Relaxed surfaces of B (R-3m)

Miller indices refer to the conventional cell with roughly a = 4.9 Å, c = 12.5 Å. A slab's termination, or an adsorbate's site, needn't be the most stable one. Unless it was free, the lattice is the bulk crystal's, which may come from another functional.

A (02-21) slab (B60), relaxed in r2SCAN+rVV10:
60
Lattice="4.8947 0 0 -2.4474 8.456 0 0 0 23.0789" pbc="T T F"
B 0 7.55 6.245
B 1.59 0.658 6.547
B 3.305 0.658 6.547
B 0 1.009 6.46
B -1.603 7.453 6.552
B 1.604 7.453 6.551
B 2.447 3.888 8.039
B 0.836 1.268 8.079
B 4.059 1.268 8.079
B 2.447 6.996 8.065
B -1 8.051 8.164
B 1 8.051 8.164
B 2.447 5.435 8.644
B 1.548 2.642 8.725
B 3.347 2.642 8.725
B -0.889 4.347 8.703
B 0.889 4.347 8.703
B 0 0.028 9.075
B 0 7.719 9.855
B 2.447 2.357 10.212
B 1.011 3.441 10.249
B 3.884 3.441 10.249
B 1.579 5.136 10.169
B 3.316 5.136 10.169
B 2.447 0.795 10.773
B -0.872 6.49 10.823
B 0.871 6.49 10.823
B -1.438 8.181 10.768
B 1.438 8.181 10.768
B 2.447 3.9 11.143
B 0 3.139 11.936
B 1.576 0.549 12.256
B 3.319 0.549 12.256
B 0 6.244 12.306
B -1.438 7.314 12.311
B 1.438 7.315 12.311
B 1.436 3.598 12.83
B 3.458 3.598 12.83
B 0.868 1.904 12.91
B 4.026 1.904 12.91
B 0 4.682 12.867
B 0 7.777 13.224
B 2.447 7.011 14.004
B 0 1.605 14.435
B 1.558 2.693 14.376
B 3.337 2.693 14.376
B -0.899 4.397 14.353
B 0.899 4.397 14.354
B -1 7.444 14.915
B 1 7.444 14.915
B 0 0.044 15.014
B 0 3.152 15.04
B -1.612 5.771 15
B 1.612 5.771 15
B -0.858 6.382 16.532
B 0.857 6.382 16.532
B -1.604 8.042 16.528
B 1.603 8.043 16.527
B 2.447 6.03 16.619
B 0 7.946 16.834

A (10-11) slab (B36), relaxed in r2SCAN+rVV10:
36
Lattice="4.8947 0 0 -2.4474 4.4015 0 0 0 24.1682" pbc="T T F"
B 0 2.25 6.746
B 0 3.834 6.79
B -1.531 3.05 7.181
B 1.531 3.05 7.181
B 0.887 1.583 8.047
B 4.008 1.583 8.047
B 1.574 0.076 8.099
B 3.321 0.076 8.099
B -1.444 3.019 8.981
B 1.444 3.019 8.981
B 0 2.08 9.465
B 0 3.857 9.555
B 2.447 3.576 10.607
B 0 0.96 10.698
B 1.44 0.017 11.194
B 3.455 0.017 11.194
B -1.577 2.953 12.047
B 1.577 2.953 12.047
B 0.871 1.448 12.121
B 4.024 1.448 12.121
B -1.008 4.385 12.974
B 1.008 4.385 12.974
B 2.447 3.442 13.47
B 0 0.826 13.561
B 2.447 0.544 14.613
B 2.447 2.321 14.703
B 1.004 1.383 15.187
B 3.891 1.383 15.187
B -1.561 2.818 16.121
B 1.561 2.818 16.121
B -0.874 4.325 16.069
B 0.874 4.325 16.069
B 0.916 1.351 16.987
B 3.979 1.351 16.987
B 2.447 0.568 17.378
B 2.447 2.151 17.422

A (21-31) slab (B84), relaxed in r2SCAN+rVV10:
84
Lattice="5.0362 0 0 -2.0997 10.8068 0 0 0 23.8774" pbc="T T F"
B 4.965 0.17 6.691
B 0.768 5.365 6.907
B -0.598 6.29 6.938
B 4.156 1.706 7.007
B 3.292 0.223 7.118
B 1.895 4.269 7.231
B -1.023 7.826 7.183
B -0.469 10.746 7.154
B 3.381 3.197 7.398
B -1.455 9.395 7.36
B 0.777 1.372 7.691
B 3.458 5.024 7.651
B 1.764 2.69 8.091
B 2.071 9.877 8.143
B 1.917 5.567 8.514
B 4.276 0.845 8.559
B -1.399 10.603 8.705
B -0.736 3.928 8.765
B 0.934 4.06 8.782
B -0.384 7.974 8.81
B 3.293 2.491 9.036
B 1.087 7 9.11
B 1.138 8.816 9.124
B 3.491 5.301 9.394
B 1.795 2.983 9.844
B -0.531 6.544 9.843
B -0.397 9.412 9.919
B 1.917 4.764 10.099
B 3.351 3.761 10.278
B -1.383 7.989 10.319
B 4.318 1.265 10.423
B 1.991 7.874 10.357
B 0.729 0.257 10.672
B 0.834 2.045 10.819
B 0.984 6.434 10.785
B 1.136 9.294 10.858
B 2.101 10.561 11.359
B -0.554 7.009 11.491
B 4.333 2.631 11.567
B -0.426 8.792 11.598
B 3.346 1.176 11.919
B 1.014 7.811 11.884
B 1.69 1.041 11.958
B 1.922 5.213 11.994
B 3.362 4.232 12.279
B -1.396 10.393 12.31
B 3.49 6.015 12.387
B 0.836 2.462 12.519
B 1.8 3.73 13.019
B 4.202 0.172 13.059
B 1.953 6.59 13.092
B 4.307 1.96 13.205
B 0.718 0.952 13.454
B 0.945 5.15 13.521
B -0.717 5.034 13.558
B -0.415 9.263 13.6
B 1.02 8.26 13.778
B 3.334 3.612 13.958
B 3.467 6.48 14.035
B 1.142 10.04 14.033
B -0.555 7.723 14.483
B 1.798 4.208 14.753
B 1.849 6.024 14.767
B -0.356 10.532 14.842
B 3.32 5.049 15.068
B 2.003 8.964 15.096
B -1.363 9.096 15.112
B 4.335 2.42 15.172
B 0.76 1.372 15.319
B 1.019 7.456 15.363
B 0.866 3.146 15.735
B 1.173 10.334 15.787
B 4.259 0.845 16.186
B -0.521 8 16.227
B -0.644 3.629 16.518
B -0.445 9.827 16.479
B 1.042 8.755 16.646
B 3.405 2.277 16.723
B 3.959 5.198 16.695
B 1.745 1.994 16.759
B 0.88 0.511 16.871
B 3.534 6.734 16.94
B 2.168 7.659 16.97
B 0.071 2.047 17.186

A (10-14) slab (B60), relaxed in r2SCAN+rVV10:
60
Lattice="4.8947 0 0 0 7.0229 0 0 0 24.897" pbc="T T F"
B 0 0.204 6.374
B 0.934 1.765 6.707
B 3.961 1.765 6.707
B 2.447 2.691 6.745
B 1.609 0.059 6.782
B 3.285 0.059 6.782
B 0 2.017 8.248
B 2.447 3.683 8.167
B 0.918 6.32 8.19
B 3.977 6.32 8.19
B 1.423 0.989 8.283
B 3.472 0.989 8.283
B 1.568 4.992 9
B 3.326 4.992 9
B 0 0.395 9.149
B 1.003 3.301 9.199
B 3.892 3.301 9.199
B 2.447 2.277 9.263
B 1.003 4.319 10.634
B 3.892 4.319 10.634
B 2.447 5.335 10.59
B 0 0.188 10.782
B 1.577 2.617 10.757
B 3.318 2.617 10.757
B 2.447 3.831 11.618
B 0.871 1.418 11.668
B 4.024 1.418 11.668
B 0 5.697 11.692
B 1.448 6.734 11.703
B 3.446 6.734 11.703
B 1.448 0.689 13.194
B 3.446 0.689 13.194
B 0 1.726 13.205
B 0.871 6.005 13.229
B 4.024 6.005 13.229
B 2.447 3.592 13.279
B 0 0.212 14.114
B 1.577 4.806 14.14
B 3.318 4.806 14.14
B 2.447 2.088 14.307
B 1.003 3.104 14.263
B 3.892 3.104 14.263
B 2.447 5.146 15.634
B 0 0.005 15.748
B 1.003 4.123 15.698
B 3.892 4.123 15.698
B 1.568 2.431 15.897
B 3.326 2.431 15.897
B 0 5.406 16.649
B 1.423 6.434 16.614
B 3.472 6.434 16.614
B 0.918 1.103 16.707
B 3.977 1.103 16.707
B 2.447 3.74 16.73
B 1.609 0.341 18.115
B 3.285 0.341 18.115
B 2.447 4.732 18.152
B 0.934 5.658 18.19
B 3.961 5.658 18.19
B 0 0.196 18.523

A (10-14) slab (B60), relaxed in r2SCAN+rVV10:
60
Lattice="4.8947 0 0 0 7.0229 0 0 0 24.897" pbc="T T F"
B 0 0.117 6.475
B 0.953 1.737 6.718
B 3.942 1.737 6.718
B 1.612 0.069 6.811
B 3.283 0.069 6.811
B 2.447 2.683 6.75
B 0 2.015 8.238
B 2.447 3.682 8.171
B 0.921 6.31 8.177
B 3.973 6.31 8.177
B 1.418 0.991 8.292
B 3.477 0.991 8.292
B 1.568 4.99 9.004
B 3.326 4.99 9.004
B 0 0.387 9.152
B 1.007 3.304 9.201
B 3.888 3.304 9.201
B 2.447 2.283 9.265
B 1.004 4.319 10.635
B 3.89 4.319 10.635
B 2.447 5.335 10.592
B 0 0.182 10.785
B 1.575 2.617 10.754
B 3.32 2.617 10.754
B 2.447 3.831 11.617
B 0.871 1.417 11.665
B 4.023 1.417 11.665
B 0 5.695 11.697
B 1.449 6.733 11.705
B 3.446 6.733 11.705
B 1.449 0.69 13.192
B 3.446 0.69 13.192
B 0 1.728 13.2
B 0.871 6.006 13.232
B 4.023 6.006 13.232
B 2.447 3.592 13.28
B 0 0.218 14.112
B 1.575 4.806 14.143
B 3.32 4.806 14.143
B 2.447 2.088 14.305
B 1.004 3.104 14.262
B 3.89 3.104 14.262
B 2.447 5.14 15.632
B 0 0.013 15.745
B 1.007 4.119 15.696
B 3.888 4.119 15.696
B 1.568 2.433 15.893
B 3.326 2.433 15.893
B 1.418 6.432 16.605
B 3.477 6.432 16.605
B 0.921 1.113 16.72
B 3.973 1.113 16.72
B 2.447 3.741 16.726
B 0 5.408 16.659
B 1.612 0.331 18.086
B 3.283 0.331 18.086
B 2.447 4.74 18.147
B 0.953 5.686 18.179
B 3.942 5.686 18.179
B 0 0.283 18.422

A (02-21) slab (B96), relaxed in r2SCAN+rVV10 with the first 36 atoms held:
96
Lattice="4.8947 0 0 -2.4474 8.456 0 0 0 29.348" pbc="T T F"
B 0 3.144 11.936
B 1.577 0.547 12.262
B 3.318 0.547 12.262
B 0 6.241 12.304
B -1.442 7.309 12.31
B 1.442 7.309 12.31
B 0.871 1.91 12.907
B 4.024 1.91 12.907
B 1.442 3.605 12.859
B 3.453 3.605 12.859
B 0 4.673 12.865
B 0 7.769 13.232
B 2.447 7.018 14.026
B 0 1.658 14.393
B 1.442 2.727 14.399
B 3.453 2.727 14.399
B -0.871 4.421 14.352
B 0.871 4.421 14.352
B -1.005 7.478 14.949
B 1.005 7.478 14.949
B 0 0.091 14.955
B -1.577 5.784 14.996
B 1.577 5.784 14.996
B 0 3.187 15.322
B 2.447 2.436 16.116
B -1.577 8.295 16.441
B 1.577 8.295 16.441
B 2.447 5.532 16.483
B -1.005 6.6 16.489
B 1.005 6.6 16.489
B 1.005 2.896 17.038
B 3.89 2.896 17.038
B 2.447 3.964 17.044
B 1.577 1.202 17.086
B 3.318 1.202 17.086
B 2.447 7.061 17.412
B 0 7.552 6.245
B 1.59 0.658 6.546
B 3.305 0.658 6.546
B 0 1.01 6.458
B -1.603 7.453 6.552
B 1.603 7.453 6.552
B 2.447 3.891 8.034
B 0.835 1.27 8.076
B 4.059 1.27 8.076
B 2.447 6.998 8.065
B -1 8.053 8.164
B 1 8.054 8.164
B 2.447 5.438 8.642
B 1.549 2.644 8.721
B 3.346 2.644 8.721
B -0.89 4.35 8.695
B 0.89 4.35 8.695
B 0 0.03 9.075
B 0 7.721 9.855
B 2.447 2.357 10.21
B 1.007 3.442 10.236
B 3.888 3.442 10.236
B 1.578 5.137 10.167
B 3.317 5.137 10.167
B 2.447 0.795 10.777
B -0.87 6.492 10.821
B 0.87 6.492 10.821
B -1.438 8.182 10.77
B 1.438 8.182 10.77
B 2.447 3.9 11.138
B 0 6.305 18.21
B 1.577 3.713 18.527
B 3.318 3.713 18.527
B 2.447 0.953 18.571
B 1.01 2.023 18.578
B 3.885 2.023 18.578
B -1.441 6.763 19.112
B 1.441 6.763 19.112
B 0 7.848 19.138
B -0.869 5.068 19.181
B 0.869 5.068 19.181
B 2.447 2.484 19.492
B 0 1.719 20.273
B -0.899 7.561 20.627
B 0.899 7.561 20.627
B 0 4.767 20.706
B -1.558 5.855 20.653
B 1.558 5.855 20.653
B 1.447 2.151 21.184
B 3.447 2.151 21.184
B 0.835 0.479 21.272
B 4.059 0.479 21.272
B 0 3.207 21.283
B 0 6.314 21.314
B 1.59 1.09 22.802
B 3.305 1.09 22.802
B 0.844 2.752 22.796
B 4.051 2.752 22.796
B 0 0.739 22.89
B 2.447 2.653 23.103
